Relaxed structures from a DFT study of these cases:
- a 2-atom Ru cluster on W(110)
- a single Ru adatom on W(110)
- a 3-atom Ru cluster on W(110)
- a 4-atom Ru cluster on W(110)
- a 5-atom Ru cluster on W(110)
- a 6-atom Ru cluster on W(110)

They can include metastable forms and reference structures, such as a clean host or a free molecule. Learned potentials proposed many of the starting structures, and made any amorphous part.

A slab (Ru5W96), relaxed in PBEsol with the first 48 atoms held:
101
Lattice="10.9275 -7.7269 0 7.285 10.3025 0 0 0 25.1433" pbc="T T F"
W 7.285 -5.151 1.995
W 10.017 -5.151 1.995
W 3.643 -2.575 1.995
W 6.375 -2.575 1.995
W 9.106 -2.575 1.995
W 11.838 -2.575 1.995
W 0 0 1.995
W 2.732 0 1.995
W 5.464 0 1.995
W 8.195 0 1.995
W 10.927 0 1.995
W 13.659 0 1.995
W 1.821 2.575 1.995
W 4.553 2.575 1.995
W 7.285 2.575 1.995
W 10.017 2.575 1.995
W 12.749 2.575 1.995
W 15.481 2.575 1.995
W 3.643 5.151 1.995
W 6.375 5.151 1.995
W 9.106 5.151 1.995
W 11.838 5.151 1.995
W 5.464 7.727 1.995
W 8.195 7.727 1.995
W 9.106 -6.439 4.227
W 5.464 -3.863 4.227
W 8.195 -3.863 4.227
W 10.927 -3.863 4.227
W 1.821 -1.288 4.227
W 4.553 -1.288 4.227
W 7.285 -1.288 4.227
W 10.017 -1.288 4.227
W 12.749 -1.288 4.227
W 0.911 1.288 4.227
W 3.643 1.288 4.227
W 6.375 1.288 4.227
W 9.106 1.288 4.227
W 11.838 1.288 4.227
W 14.57 1.288 4.227
W 2.732 3.863 4.227
W 5.464 3.863 4.227
W 8.195 3.863 4.227
W 10.927 3.863 4.227
W 13.659 3.863 4.227
W 4.553 6.439 4.227
W 7.285 6.44 4.227
W 10.017 6.44 4.227
W 6.375 9.015 4.227
W 12.761 -5.116 6.434
W 9.094 -2.611 6.434
W 3.639 -2.544 6.442
W 2.734 0.036 6.438
W 8.193 -0.036 6.438
W 7.289 2.544 6.442
W 6.375 5.12 6.447
W 11.837 5.183 6.448
W 10.032 -5.171 6.473
W 6.372 -2.581 6.46
W 11.823 -2.556 6.473
W 14.561 -2.565 6.47
W 5.464 0 6.456
W 10.922 0.008 6.475
W 13.65 0.016 6.474
W 4.555 2.581 6.46
W 10.016 2.581 6.491
W 12.75 2.609 6.45
W 15.49 2.56 6.474
W 14.579 5.141 6.47
W 9.106 5.151 6.498
W 5.462 7.693 6.45
W 8.197 7.722 6.491
W 7.291 10.295 6.476
W 8.21 -3.888 8.606
W 10.928 -3.863 8.614
W 5.465 -3.849 8.598
W 13.646 -3.838 8.606
W 4.547 -1.262 8.599
W 7.271 -1.311 8.598
W 15.467 -1.296 8.609
W 3.656 1.311 8.598
W 6.38 1.262 8.599
W 14.57 1.288 8.616
W 5.463 3.849 8.598
W 13.673 3.872 8.609
W 9.981 -1.325 8.663
W 1.852 -1.221 8.69
W 12.73 -1.233 8.708
W 9.076 1.222 8.691
W 0.947 1.326 8.663
W 11.85 1.362 8.694
W 8.175 3.783 8.707
W 16.41 3.809 8.708
W 10.949 3.958 8.708
W 7.263 6.344 8.708
W 10.037 6.521 8.708
W 6.363 8.939 8.694
Ru 10.794 -7.536 10.468
Ru 11.064 -0.194 10.468
Ru 10.112 2.463 10.459
Ru 9.108 5.148 10.476
Ru 8.105 7.835 10.458

A slab (Ru5W96), relaxed in RPBE with the first 48 atoms held:
101
Lattice="11.0765 -7.8323 0 7.3843 10.443 0 0 0 25.4863" pbc="T T F"
W 7.384 -5.222 2.023
W 10.153 -5.222 2.023
W 3.692 -2.61 2.023
W 6.462 -2.61 2.023
W 9.231 -2.61 2.023
W 12 -2.61 2.023
W 0 0 2.023
W 2.769 0 2.023
W 5.538 0 2.023
W 8.307 0 2.023
W 11.076 0 2.023
W 13.846 0 2.023
W 1.846 2.61 2.023
W 4.615 2.61 2.023
W 7.384 2.61 2.023
W 10.153 2.61 2.023
W 12.923 2.61 2.023
W 15.692 2.61 2.023
W 3.693 5.222 2.023
W 6.462 5.222 2.023
W 9.231 5.222 2.023
W 12 5.222 2.023
W 5.538 7.832 2.023
W 8.307 7.832 2.023
W 9.231 -6.527 4.284
W 5.538 -3.916 4.284
W 8.307 -3.916 4.284
W 11.076 -3.916 4.284
W 1.846 -1.306 4.284
W 4.615 -1.306 4.284
W 7.384 -1.306 4.284
W 10.153 -1.306 4.284
W 12.923 -1.306 4.284
W 0.923 1.306 4.284
W 3.692 1.306 4.284
W 6.462 1.306 4.284
W 9.231 1.306 4.284
W 12 1.306 4.284
W 14.769 1.306 4.284
W 2.769 3.916 4.284
W 5.538 3.916 4.284
W 8.307 3.916 4.284
W 11.076 3.916 4.284
W 13.846 3.916 4.284
W 4.615 6.527 4.284
W 7.384 6.527 4.284
W 10.153 6.527 4.284
W 6.462 9.138 4.284
W 12.009 -2.594 6.533
W 11.068 0.004 6.549
W 13.833 0.009 6.542
W 1.859 2.629 6.536
W 4.628 2.625 6.533
W 7.391 2.604 6.549
W 10.153 2.611 6.546
W 12.916 2.617 6.549
W 15.679 2.596 6.532
W 3.705 5.239 6.529
W 6.474 5.213 6.542
W 9.239 5.217 6.549
W 5.526 7.815 6.529
W 8.298 7.815 6.533
W 7.372 10.425 6.536
W 7.396 -5.225 6.569
W 10.166 -5.23 6.582
W 3.685 -2.601 6.57
W 6.461 -2.611 6.582
W 9.238 -2.621 6.57
W 2.757 0.009 6.582
W 5.527 0.003 6.57
W 8.303 -0.007 6.557
W 12.004 5.228 6.557
W 5.551 -3.898 8.742
W 7.371 -1.324 8.742
W 10.144 -1.298 8.739
W 12.909 -1.274 8.718
W 6.471 1.299 8.739
W 9.226 1.299 8.725
W 11.986 1.315 8.732
W 14.735 1.309 8.718
W 5.572 3.913 8.718
W 8.321 3.906 8.732
W 11.081 3.922 8.725
W 13.836 3.922 8.739
W 2.828 3.999 8.734
W 4.615 6.527 8.693
W 7.399 6.496 8.718
W 10.162 6.52 8.739
W 6.403 9.056 8.734
W 8.368 -3.959 8.827
W 11.119 -3.841 8.803
W 4.554 -1.262 8.827
W 3.749 1.371 8.803
W 16.557 3.851 8.803
W 9.188 9.061 8.803
W 0.923 1.305 8.871
Ru 10.459 -5.437 10.7
Ru 2.464 0.216 10.7
Ru 1.955 2.764 10.724
Ru 7.278 10.293 10.722
Ru 0.924 1.308 12.464

A slab (Ru5W96), relaxed in PBEsol with the first 48 atoms held:
101
Lattice="10.9275 -7.7269 0 7.285 10.3025 0 0 0 25.1433" pbc="T T F"
W 7.285 -5.151 1.995
W 10.017 -5.151 1.995
W 3.643 -2.575 1.995
W 6.375 -2.575 1.995
W 9.106 -2.575 1.995
W 11.838 -2.575 1.995
W 0 0 1.995
W 2.732 0 1.995
W 5.464 0 1.995
W 8.195 0 1.995
W 10.927 0 1.995
W 13.659 0 1.995
W 1.821 2.575 1.995
W 4.553 2.575 1.995
W 7.285 2.575 1.995
W 10.017 2.575 1.995
W 12.749 2.575 1.995
W 15.481 2.575 1.995
W 3.643 5.151 1.995
W 6.375 5.151 1.995
W 9.106 5.151 1.995
W 11.838 5.151 1.995
W 5.464 7.727 1.995
W 8.195 7.727 1.995
W 9.106 -6.439 4.227
W 5.464 -3.863 4.227
W 8.195 -3.863 4.227
W 10.927 -3.863 4.227
W 1.821 -1.288 4.227
W 4.553 -1.288 4.227
W 7.285 -1.288 4.227
W 10.017 -1.288 4.227
W 12.749 -1.288 4.227
W 0.911 1.288 4.227
W 3.643 1.288 4.227
W 6.375 1.288 4.227
W 9.106 1.288 4.227
W 11.838 1.288 4.227
W 14.57 1.288 4.227
W 2.732 3.863 4.227
W 5.464 3.863 4.227
W 8.195 3.863 4.227
W 10.927 3.863 4.227
W 13.659 3.863 4.227
W 4.553 6.439 4.227
W 7.285 6.44 4.227
W 10.017 6.44 4.227
W 6.375 9.015 4.227
W 11.846 -2.559 6.441
W 1.834 2.593 6.444
W 4.567 2.589 6.441
W 15.467 2.563 6.441
W 3.654 5.168 6.44
W 5.452 7.711 6.44
W 8.188 7.71 6.441
W 7.273 10.285 6.444
W 7.295 -5.153 6.479
W 10.027 -5.159 6.491
W 3.637 -2.566 6.479
W 6.374 -2.576 6.49
W 9.111 -2.585 6.479
W 2.722 0.007 6.491
W 5.453 0.002 6.479
W 8.191 -0.007 6.465
W 10.919 0.004 6.458
W 13.647 0.009 6.452
W 7.292 2.569 6.458
W 10.017 2.576 6.454
W 12.742 2.582 6.458
W 6.387 5.143 6.452
W 9.114 5.147 6.458
W 11.843 5.158 6.464
W 5.477 -3.844 8.625
W 7.271 -1.307 8.625
W 10.007 -1.278 8.623
W 12.734 -1.255 8.604
W 6.387 1.282 8.623
W 9.102 1.282 8.607
W 11.824 1.298 8.614
W 14.534 1.291 8.604
W 5.5 3.86 8.604
W 8.21 3.854 8.614
W 10.932 3.869 8.606
W 13.647 3.87 8.623
W 2.793 3.951 8.612
W 4.553 6.439 8.58
W 7.3 6.407 8.604
W 10.027 6.429 8.623
W 6.313 8.928 8.612
W 8.258 -3.908 8.712
W 10.975 -3.783 8.678
W 4.49 -1.243 8.712
W 0.91 1.287 8.733
W 3.703 1.36 8.678
W 16.33 3.792 8.678
W 9.059 8.932 8.678
Ru 10.326 -5.37 10.536
Ru 2.423 0.218 10.537
Ru 1.928 2.726 10.564
Ru 7.18 10.154 10.564
Ru 0.911 1.289 12.264

A slab (Ru6W96), relaxed in r2SCAN+rVV10 with the first 48 atoms held:
102
Lattice="10.9521 -7.7443 0 7.3014 10.3257 0 0 0 25.2" pbc="T T F"
W 7.301 -5.163 2
W 10.039 -5.163 2
W 3.651 -2.581 2
W 6.389 -2.581 2
W 9.127 -2.581 2
W 11.865 -2.581 2
W 0 0 2
W 2.738 0 2
W 5.476 0 2
W 8.214 0 2
W 10.952 0 2
W 13.69 0 2
W 1.825 2.581 2
W 4.563 2.581 2
W 7.301 2.581 2
W 10.039 2.581 2
W 12.778 2.581 2
W 15.516 2.581 2
W 3.651 5.163 2
W 6.389 5.163 2
W 9.127 5.163 2
W 11.865 5.163 2
W 5.476 7.744 2
W 8.214 7.744 2
W 9.127 -6.454 4.236
W 5.476 -3.872 4.236
W 8.214 -3.872 4.236
W 10.952 -3.872 4.236
W 1.825 -1.291 4.236
W 4.563 -1.291 4.236
W 7.301 -1.291 4.236
W 10.039 -1.291 4.236
W 12.778 -1.291 4.236
W 0.913 1.291 4.236
W 3.651 1.291 4.236
W 6.389 1.291 4.236
W 9.127 1.291 4.236
W 11.865 1.291 4.236
W 14.603 1.291 4.236
W 2.738 3.872 4.236
W 5.476 3.872 4.236
W 8.214 3.872 4.236
W 10.952 3.872 4.236
W 13.69 3.872 4.236
W 4.563 6.454 4.236
W 7.301 6.454 4.236
W 10.039 6.454 4.236
W 6.389 9.035 4.236
W 10.952 -7.706 6.46
W 10.034 -5.147 6.492
W 12.771 -5.148 6.487
W 3.651 -2.579 6.479
W 6.388 -2.617 6.464
W 9.12 -2.576 6.503
W 11.864 -2.55 6.466
W 2.734 0.009 6.485
W 5.478 -0.033 6.468
W 8.214 0.003 6.511
W 10.95 0.032 6.468
W 13.697 -0.015 6.487
W 4.565 2.549 6.468
W 15.516 2.543 6.46
W 7.301 2.579 6.511
W 10.037 2.614 6.468
W 12.781 2.572 6.485
W 3.652 5.131 6.466
W 14.597 5.12 6.458
W 6.395 5.158 6.503
W 9.127 5.198 6.464
W 11.865 5.16 6.479
W 5.482 7.729 6.493
W 8.22 7.787 6.459
W 1.833 -1.258 8.632
W 4.572 -1.305 8.627
W 12.77 -1.288 8.62
W 3.651 1.287 8.632
W 11.865 1.294 8.632
W 13.683 3.84 8.632
W 2.746 3.87 8.62
W 10.944 3.886 8.626
W 12.779 6.428 8.625
W 10.038 6.48 8.625
W 11.86 -6.401 8.72
W 8.182 -3.909 8.719
W 10.97 -3.813 8.719
W 7.274 -1.342 8.733
W 10.051 -1.218 8.735
W 6.374 1.219 8.741
W 14.608 1.238 8.72
W 9.141 1.363 8.741
W 5.465 3.8 8.735
W 8.241 3.924 8.733
W 16.405 3.855 8.684
W 4.546 6.394 8.719
W 7.333 6.491 8.719
W 6.412 9.053 8.684
Ru 10.228 -5.396 10.505
Ru 9.251 -2.765 10.507
Ru 8.285 -0.074 10.522
Ru 16.243 0.231 10.504
Ru 7.234 2.651 10.522
Ru 6.266 5.342 10.507

A slab (Ru6W96, net moment 2.4 μB), relaxed in r2SCAN+rVV10 with the first 48 atoms held:
102
Lattice="10.9521 -7.7443 0 7.3014 10.3257 0 0 0 25.2" pbc="T T F"
W 7.301 -5.163 2
W 10.039 -5.163 2
W 3.651 -2.581 2
W 6.389 -2.581 2
W 9.127 -2.581 2
W 11.865 -2.581 2
W 0 0 2
W 2.738 0 2
W 5.476 0 2
W 8.214 0 2
W 10.952 0 2
W 13.69 0 2
W 1.825 2.581 2
W 4.563 2.581 2
W 7.301 2.581 2
W 10.039 2.581 2
W 12.778 2.581 2
W 15.516 2.581 2
W 3.651 5.163 2
W 6.389 5.163 2
W 9.127 5.163 2
W 11.865 5.163 2
W 5.476 7.744 2
W 8.214 7.744 2
W 9.127 -6.454 4.236
W 5.476 -3.872 4.236
W 8.214 -3.872 4.236
W 10.952 -3.872 4.236
W 1.825 -1.291 4.236
W 4.563 -1.291 4.236
W 7.301 -1.291 4.236
W 10.039 -1.291 4.236
W 12.778 -1.291 4.236
W 0.913 1.291 4.236
W 3.651 1.291 4.236
W 6.389 1.291 4.236
W 9.127 1.291 4.236
W 11.865 1.291 4.236
W 14.603 1.291 4.236
W 2.738 3.872 4.236
W 5.476 3.872 4.236
W 8.214 3.872 4.236
W 10.952 3.872 4.236
W 13.69 3.872 4.236
W 4.563 6.454 4.236
W 7.301 6.454 4.236
W 10.039 6.454 4.236
W 6.389 9.035 4.236
W 7.308 -5.169 6.475
W 10.047 -5.165 6.481
W 6.377 -2.597 6.459
W 9.11 -2.592 6.466
W 11.859 -2.583 6.512
W 2.73 -0.01 6.464
W 5.47 -0.015 6.466
W 8.211 0.002 6.512
W 10.946 0.001 6.502
W 13.677 -0.002 6.497
W 16.415 0.001 6.48
W 1.838 2.581 6.495
W 4.576 2.574 6.512
W 7.312 2.596 6.462
W 10.059 2.597 6.458
W 12.795 2.588 6.459
W 15.521 2.58 6.474
W 18.249 2.583 6.475
W 3.647 5.157 6.5
W 6.392 5.178 6.467
W 9.135 5.183 6.454
W 11.875 5.159 6.469
W 10.938 7.732 6.456
W 8.199 7.753 6.472
W 9.133 -6.451 8.635
W 8.218 -3.887 8.628
W 10.963 -3.881 8.645
W 4.506 -1.368 8.636
W 0.915 1.287 8.645
W 14.602 1.292 8.644
W 17.329 1.29 8.644
W 10.987 3.887 8.618
W 13.708 3.86 8.628
W 8.272 3.957 8.633
W 12.788 6.43 8.627
W 7.279 6.482 8.634
W 10.031 6.468 8.604
W 9.094 9.04 8.628
W 7.271 -1.366 8.709
W 9.992 -1.311 8.746
W 12.738 -1.303 8.725
W 15.486 -1.295 8.652
W 3.604 1.238 8.714
W 11.894 1.312 8.707
W 9.196 1.391 8.706
W 2.787 3.841 8.736
W 5.505 3.936 8.718
W 6.414 1.279 8.762
Ru 10.772 0.093 10.514
Ru 5.399 -0.184 10.577
Ru 8.004 0.211 10.645
Ru 4.887 2.35 10.601
Ru 7.443 2.728 10.581
Ru 6.445 1.243 12.294

A slab (Ru6W96), relaxed in RPBE with the first 48 atoms held:
102
Lattice="11.0765 -7.8323 0 7.3843 10.443 0 0 0 25.4863" pbc="T T F"
W 7.384 -5.222 2.023
W 10.153 -5.222 2.023
W 3.692 -2.61 2.023
W 6.462 -2.61 2.023
W 9.231 -2.61 2.023
W 12 -2.61 2.023
W 0 0 2.023
W 2.769 0 2.023
W 5.538 0 2.023
W 8.307 0 2.023
W 11.076 0 2.023
W 13.846 0 2.023
W 1.846 2.61 2.023
W 4.615 2.61 2.023
W 7.384 2.61 2.023
W 10.153 2.61 2.023
W 12.923 2.61 2.023
W 15.692 2.61 2.023
W 3.693 5.222 2.023
W 6.462 5.222 2.023
W 9.231 5.222 2.023
W 12 5.222 2.023
W 5.538 7.832 2.023
W 8.307 7.832 2.023
W 9.231 -6.527 4.284
W 5.538 -3.916 4.284
W 8.307 -3.916 4.284
W 11.076 -3.916 4.284
W 1.846 -1.306 4.284
W 4.615 -1.306 4.284
W 7.384 -1.306 4.284
W 10.153 -1.306 4.284
W 12.923 -1.306 4.284
W 0.923 1.306 4.284
W 3.692 1.306 4.284
W 6.462 1.306 4.284
W 9.231 1.306 4.284
W 12 1.306 4.284
W 14.769 1.306 4.284
W 2.769 3.916 4.284
W 5.538 3.916 4.284
W 8.307 3.916 4.284
W 11.076 3.916 4.284
W 13.846 3.916 4.284
W 4.615 6.527 4.284
W 7.384 6.527 4.284
W 10.153 6.527 4.284
W 6.462 9.138 4.284
W 11.076 -7.792 6.531
W 3.692 -2.608 6.55
W 6.463 -2.649 6.534
W 11.996 -2.576 6.538
W 5.542 -0.036 6.538
W 11.073 0.035 6.539
W 4.619 2.576 6.539
W 10.149 2.646 6.538
W 15.693 2.57 6.531
W 3.696 5.187 6.538
W 11.999 5.218 6.55
W 14.764 5.176 6.528
W 9.229 5.26 6.534
W 8.312 7.878 6.528
W 10.148 -5.205 6.57
W 12.915 -5.205 6.561
W 9.224 -2.605 6.582
W 2.765 0.01 6.556
W 8.307 0.003 6.59
W 13.854 -0.017 6.561
W 7.385 2.608 6.59
W 12.927 2.601 6.556
W 6.468 5.216 6.582
W 5.544 7.816 6.57
W 1.851 -1.272 8.719
W 4.623 -1.325 8.714
W 12.916 -1.302 8.708
W 3.692 1.296 8.719
W 12 1.315 8.719
W 2.777 3.913 8.708
W 11.069 3.936 8.714
W 13.841 3.883 8.719
W 12.924 6.5 8.712
W 10.152 6.554 8.712
W 11.997 -6.476 8.812
W 8.272 -3.957 8.817
W 11.093 -3.853 8.822
W 7.355 -1.363 8.83
W 10.165 -1.226 8.835
W 6.445 1.228 8.84
W 14.771 1.254 8.812
W 9.246 1.383 8.841
W 5.527 3.837 8.835
W 16.592 3.899 8.78
W 8.336 3.974 8.83
W 4.6 6.464 8.822
W 7.419 6.569 8.817
W 6.484 9.155 8.78
Ru 10.363 -5.473 10.624
Ru 9.354 -2.793 10.626
Ru 8.364 -0.068 10.64
Ru 16.407 0.251 10.624
Ru 7.33 2.675 10.639
Ru 6.339 5.402 10.626

A slab (Ru6W96), relaxed in PBEsol with the first 48 atoms held:
102
Lattice="10.9275 -7.7269 0 7.285 10.3025 0 0 0 25.1433" pbc="T T F"
W 7.285 -5.151 1.995
W 10.017 -5.151 1.995
W 3.643 -2.575 1.995
W 6.375 -2.575 1.995
W 9.106 -2.575 1.995
W 11.838 -2.575 1.995
W 0 0 1.995
W 2.732 0 1.995
W 5.464 0 1.995
W 8.195 0 1.995
W 10.927 0 1.995
W 13.659 0 1.995
W 1.821 2.575 1.995
W 4.553 2.575 1.995
W 7.285 2.575 1.995
W 10.017 2.575 1.995
W 12.749 2.575 1.995
W 15.481 2.575 1.995
W 3.643 5.151 1.995
W 6.375 5.151 1.995
W 9.106 5.151 1.995
W 11.838 5.151 1.995
W 5.464 7.727 1.995
W 8.195 7.727 1.995
W 9.106 -6.439 4.227
W 5.464 -3.863 4.227
W 8.195 -3.863 4.227
W 10.927 -3.863 4.227
W 1.821 -1.288 4.227
W 4.553 -1.288 4.227
W 7.285 -1.288 4.227
W 10.017 -1.288 4.227
W 12.749 -1.288 4.227
W 0.911 1.288 4.227
W 3.643 1.288 4.227
W 6.375 1.288 4.227
W 9.106 1.288 4.227
W 11.838 1.288 4.227
W 14.57 1.288 4.227
W 2.732 3.863 4.227
W 5.464 3.863 4.227
W 8.195 3.863 4.227
W 10.927 3.863 4.227
W 13.659 3.863 4.227
W 4.553 6.439 4.227
W 7.285 6.44 4.227
W 10.017 6.44 4.227
W 6.375 9.015 4.227
W 10.927 -7.688 6.442
W 6.375 -2.611 6.444
W 11.836 -2.542 6.449
W 5.467 -0.034 6.448
W 10.925 0.034 6.45
W 4.556 2.541 6.449
W 15.481 2.537 6.442
W 10.013 2.609 6.449
W 3.645 5.118 6.449
W 14.565 5.108 6.439
W 9.105 5.187 6.443
W 8.201 7.77 6.439
W 10.011 -5.135 6.476
W 12.74 -5.136 6.472
W 3.643 -2.572 6.46
W 9.099 -2.569 6.488
W 2.728 0.01 6.467
W 8.196 0.003 6.497
W 13.668 -0.015 6.472
W 7.285 2.572 6.497
W 12.752 2.566 6.467
W 6.381 5.145 6.488
W 11.838 5.148 6.46
W 5.47 7.711 6.477
W 1.83 -1.253 8.607
W 4.558 -1.308 8.602
W 12.743 -1.283 8.599
W 3.638 1.278 8.608
W 11.843 1.298 8.608
W 13.651 3.829 8.607
W 2.738 3.859 8.599
W 10.922 3.884 8.602
W 12.747 6.411 8.598
W 10.018 6.467 8.598
W 11.827 -6.386 8.694
W 8.159 -3.916 8.69
W 10.942 -3.79 8.693
W 7.258 -1.359 8.705
W 10.028 -1.194 8.709
W 6.36 1.195 8.715
W 14.581 1.235 8.694
W 9.12 1.381 8.716
W 5.453 3.769 8.709
W 16.364 3.841 8.659
W 8.223 3.935 8.705
W 4.539 6.365 8.693
W 7.322 6.493 8.689
W 6.402 9.039 8.659
Ru 10.195 -5.353 10.467
Ru 9.217 -2.734 10.467
Ru 8.248 -0.06 10.482
Ru 16.215 0.2 10.467
Ru 7.236 2.631 10.481
Ru 6.267 5.307 10.467

A slab (Ru6W96, net moment 0.4 μB), relaxed in RPBE with the first 48 atoms held:
102
Lattice="11.0765 -7.8323 0 7.3843 10.443 0 0 0 25.4863" pbc="T T F"
W 7.384 -5.222 2.023
W 10.153 -5.222 2.023
W 3.692 -2.61 2.023
W 6.462 -2.61 2.023
W 9.231 -2.61 2.023
W 12 -2.61 2.023
W 0 0 2.023
W 2.769 0 2.023
W 5.538 0 2.023
W 8.307 0 2.023
W 11.076 0 2.023
W 13.846 0 2.023
W 1.846 2.61 2.023
W 4.615 2.61 2.023
W 7.384 2.61 2.023
W 10.153 2.61 2.023
W 12.923 2.61 2.023
W 15.692 2.61 2.023
W 3.693 5.222 2.023
W 6.462 5.222 2.023
W 9.231 5.222 2.023
W 12 5.222 2.023
W 5.538 7.832 2.023
W 8.307 7.832 2.023
W 9.231 -6.527 4.284
W 5.538 -3.916 4.284
W 8.307 -3.916 4.284
W 11.076 -3.916 4.284
W 1.846 -1.306 4.284
W 4.615 -1.306 4.284
W 7.384 -1.306 4.284
W 10.153 -1.306 4.284
W 12.923 -1.306 4.284
W 0.923 1.306 4.284
W 3.692 1.306 4.284
W 6.462 1.306 4.284
W 9.231 1.306 4.284
W 12 1.306 4.284
W 14.769 1.306 4.284
W 2.769 3.916 4.284
W 5.538 3.916 4.284
W 8.307 3.916 4.284
W 11.076 3.916 4.284
W 13.846 3.916 4.284
W 4.615 6.527 4.284
W 7.384 6.527 4.284
W 10.153 6.527 4.284
W 6.462 9.138 4.284
W 11.072 -7.83 6.547
W 7.391 -5.227 6.546
W 6.448 -2.627 6.531
W 9.211 -2.62 6.539
W 2.761 -0.012 6.535
W 5.532 -0.017 6.539
W 7.396 2.626 6.536
W 10.174 2.627 6.531
W 12.94 2.617 6.529
W 15.697 2.609 6.546
W 6.467 5.237 6.538
W 9.241 5.242 6.524
W 12.01 5.218 6.539
W 8.292 7.841 6.543
W 11.063 7.819 6.527
W 10.161 -5.222 6.554
W 11.993 -2.612 6.587
W 8.302 0.003 6.591
W 11.066 0.003 6.58
W 13.831 -0.001 6.572
W 16.6 0.001 6.552
W 1.86 2.61 6.569
W 4.631 2.601 6.588
W 3.691 5.214 6.574
W 9.236 -6.525 8.725
W 8.309 -3.933 8.717
W 11.087 -3.924 8.735
W 4.558 -1.383 8.739
W 15.664 -1.306 8.74
W 0.923 1.299 8.734
W 14.77 1.309 8.735
W 17.526 1.305 8.734
W 11.115 3.932 8.706
W 13.864 3.904 8.718
W 8.368 4.004 8.733
W 10.147 6.543 8.691
W 12.932 6.502 8.716
W 7.364 6.557 8.723
W 9.197 9.141 8.717
W 7.343 -1.386 8.807
W 10.102 -1.324 8.846
W 12.889 -1.322 8.812
W 3.641 1.244 8.807
W 12.031 1.326 8.805
W 9.3 1.419 8.809
W 2.824 3.881 8.83
W 5.577 3.984 8.814
W 6.48 1.289 8.87
Ru 10.892 0.095 10.634
Ru 5.457 -0.178 10.717
Ru 4.941 2.373 10.711
Ru 7.505 2.761 10.71
Ru 8.068 0.226 10.759
Ru 6.504 1.265 12.457

A slab (Ru6W96), relaxed in PBEsol with the first 48 atoms held:
102
Lattice="10.9275 -7.7269 0 7.285 10.3025 0 0 0 25.1433" pbc="T T F"
W 7.285 -5.151 1.995
W 10.017 -5.151 1.995
W 3.643 -2.575 1.995
W 6.375 -2.575 1.995
W 9.106 -2.575 1.995
W 11.838 -2.575 1.995
W 0 0 1.995
W 2.732 0 1.995
W 5.464 0 1.995
W 8.195 0 1.995
W 10.927 0 1.995
W 13.659 0 1.995
W 1.821 2.575 1.995
W 4.553 2.575 1.995
W 7.285 2.575 1.995
W 10.017 2.575 1.995
W 12.749 2.575 1.995
W 15.481 2.575 1.995
W 3.643 5.151 1.995
W 6.375 5.151 1.995
W 9.106 5.151 1.995
W 11.838 5.151 1.995
W 5.464 7.727 1.995
W 8.195 7.727 1.995
W 9.106 -6.439 4.227
W 5.464 -3.863 4.227
W 8.195 -3.863 4.227
W 10.927 -3.863 4.227
W 1.821 -1.288 4.227
W 4.553 -1.288 4.227
W 7.285 -1.288 4.227
W 10.017 -1.288 4.227
W 12.749 -1.288 4.227
W 0.911 1.288 4.227
W 3.643 1.288 4.227
W 6.375 1.288 4.227
W 9.106 1.288 4.227
W 11.838 1.288 4.227
W 14.57 1.288 4.227
W 2.732 3.863 4.227
W 5.464 3.863 4.227
W 8.195 3.863 4.227
W 10.927 3.863 4.227
W 13.659 3.863 4.227
W 4.553 6.439 4.227
W 7.285 6.44 4.227
W 10.017 6.44 4.227
W 6.375 9.015 4.227
W 6.362 -2.592 6.439
W 9.089 -2.585 6.449
W 2.724 -0.01 6.444
W 5.457 -0.017 6.446
W 7.297 2.592 6.444
W 10.038 2.593 6.438
W 12.765 2.58 6.441
W 11.848 5.147 6.449
W 6.378 5.167 6.447
W 9.116 5.171 6.435
W 10.916 7.716 6.439
W 10.923 -7.724 6.456
W 10.025 -5.152 6.463
W 11.832 -2.577 6.496
W 8.192 0.002 6.499
W 10.918 0.002 6.489
W 13.646 -0.002 6.48
W 16.377 0.001 6.461
W 1.835 2.576 6.479
W 4.567 2.567 6.497
W 15.485 2.573 6.454
W 3.639 5.144 6.484
W 14.576 5.145 6.456
W 8.181 7.736 6.452
W 9.112 -6.439 8.607
W 8.198 -3.884 8.602
W 10.941 -3.873 8.621
W 4.493 -1.371 8.621
W 15.451 -1.284 8.624
W 0.906 1.281 8.618
W 14.574 1.291 8.619
W 17.291 1.288 8.616
W 10.967 3.881 8.594
W 13.678 3.852 8.602
W 8.26 3.961 8.612
W 12.759 6.411 8.603
W 7.264 6.473 8.609
W 10.011 6.456 8.577
W 9.071 9.019 8.602
W 7.237 -1.376 8.684
W 9.959 -1.312 8.721
W 12.709 -1.301 8.694
W 3.588 1.22 8.684
W 6.394 1.269 8.731
W 11.875 1.311 8.686
W 9.18 1.409 8.681
W 2.79 3.826 8.717
W 5.508 3.936 8.691
Ru 10.712 0.107 10.478
Ru 4.892 2.331 10.547
Ru 7.408 2.718 10.55
Ru 5.393 -0.176 10.562
Ru 7.961 0.228 10.593
Ru 6.428 1.247 12.263
